Relaxed structures: Fm-3m Ag(110) on C2/c ZrMo2O8(001)

4 cells of Ag(110) on 1 of ZrMo2O8(001), with [1-11] along [1-10]; the film is strained by −0.6% and −3.8% in the plane and +2.9% along its normal. The learned potential PET-MAD placed the film on the substrate, for up to three pairs of terminations. DFT then relaxed up to 6 Å on each side of the interface, with the rest of the substrate held and the rest of the film rigid, and the same atoms of each slab alone.

The interface (Ag32Mo12O48Zr6), relaxed in r2SCAN+rVV10:
98
Lattice="6.9537 0 0 2.5202 6.481 0 0 0 44.8" pbc="T T F"
O 4.474 0.001 7.298
O 7.08 1.477 7.467
O 8.525 4.081 8.084
O 5.857 3.843 8.251
O 4.037 5.753 8.269
Zr 8.943 6.142 8.535
Mo 5.728 6.415 8.545
Mo 7.239 2.905 8.566
O 2.803 1.538 8.923
O 7.09 5.941 9.738
O 6.605 1.325 9.784
O 7.4 3.368 10.518
O 2.419 5.29 10.556
O 3.978 3.043 11.154
O 5.205 5.462 11.344
Mo 6.64 1.821 11.675
Mo 3.69 4.602 11.712
Zr 7.308 5.13 11.707
O 5.271 0.741 11.972
O 0.993 0.944 12.273
O 6.466 3.333 12.762
O 2.004 4.552 12.875
O 4.188 4.441 13.65
O 6.68 5.66 13.763
O 2.688 1.522 14.312
O 5.378 1.754 14.584
Zr 5.841 3.804 14.839
Mo 2.485 4.364 14.79
Mo 4.015 0.654 14.888
O 7.919 3.492 15.095
O 9.11 5.916 15.366
O 3.807 3.694 15.916
O 5.846 5.575 16.029
O 4.014 1.17 16.804
O 6.053 3.051 16.917
O 0.75 0.829 17.467
O 1.94 3.253 17.738
Mo 5.845 6.091 17.945
Mo 7.375 2.381 18.043
Zr 4.019 2.941 17.994
O 4.482 4.991 18.249
O 7.172 5.223 18.52
O 3.18 1.085 19.07
O 5.671 2.304 19.183
O 0.902 2.193 19.958
O 3.394 3.412 20.071
O 8.813 5.855 20.522
O 4.539 6.044 20.772
Zr 2.563 1.618 21.094
Mo 6.194 2.242 21.126
Mo 3.175 4.973 21.095
O 5.908 3.818 21.618
O 4.696 1.321 21.828
O 7.432 1.544 22.314
O 2.408 3.434 22.265
O 2.687 0.811 22.969
O 3.257 5.479 22.97
O 7.375 5.336 23.54
Mo 4.405 0.457 23.849
Mo 2.747 3.875 24.125
Zr 1.08 0.67 24.247
O 4.152 2.934 24.326
O 5.981 1.059 24.608
O 1.469 2.753 24.809
O 3.154 0.307 25.21
O 3.02 5.288 25.304
Ag 5.875 1.314 27.128
Ag 1.263 2.914 27.202
Ag 3.675 4.52 27.328
Ag 6.035 6.122 27.298
Ag 1.182 0.516 28.659
Ag 3.583 2.093 28.658
Ag 5.961 3.69 28.664
Ag 8.311 5.356 28.667
Ag 5.859 1.289 30.132
Ag 1.294 2.923 30.131
Ag 3.656 4.537 30.148
Ag 6.007 6.148 30.139
Ag 1.202 0.489 31.616
Ag 3.576 2.099 31.621
Ag 5.949 3.715 31.623
Ag 8.311 5.346 31.621
Ag 5.87 1.289 33.099
Ag 1.285 2.909 33.099
Ag 3.653 4.53 33.099
Ag 6.022 6.15 33.099
Ag 1.212 0.482 34.573
Ag 3.58 2.102 34.573
Ag 5.949 3.722 34.573
Ag 8.317 5.342 34.573
Ag 5.871 1.291 36.096
Ag 1.285 2.911 36.096
Ag 3.654 4.532 36.096
Ag 6.022 6.152 36.096
Ag 1.208 0.481 37.495
Ag 3.577 2.102 37.495
Ag 5.945 3.722 37.495
Ag 8.313 5.342 37.495

The strained slab of Fm-3m Ag(110) alone (Ag32), relaxed in r2SCAN+rVV10:
32
Lattice="6.9537 0 0 2.5202 6.481 0 0 0 24" pbc="T T F"
Ag 5.852 1.317 6.858
Ag 1.267 2.937 6.858
Ag 3.635 4.557 6.858
Ag 6.004 6.178 6.858
Ag 1.192 0.506 8.259
Ag 3.56 2.126 8.259
Ag 5.929 3.746 8.259
Ag 8.297 5.366 8.259
Ag 5.854 1.315 9.78
Ag 1.268 2.935 9.78
Ag 3.637 4.555 9.78
Ag 6.005 6.176 9.78
Ag 1.192 0.504 11.255
Ag 3.561 2.124 11.255
Ag 5.929 3.744 11.255
Ag 8.297 5.364 11.255
Ag 5.853 1.313 12.745
Ag 1.267 2.933 12.745
Ag 3.636 4.553 12.745
Ag 6.004 6.174 12.745
Ag 1.194 0.505 14.22
Ag 3.563 2.125 14.22
Ag 5.931 3.746 14.22
Ag 8.3 5.366 14.22
Ag 5.853 1.315 15.742
Ag 1.268 2.935 15.742
Ag 3.636 4.555 15.742
Ag 6.005 6.176 15.742
Ag 1.191 0.505 17.142
Ag 3.559 2.125 17.142
Ag 5.928 3.745 17.142
Ag 8.296 5.366 17.142
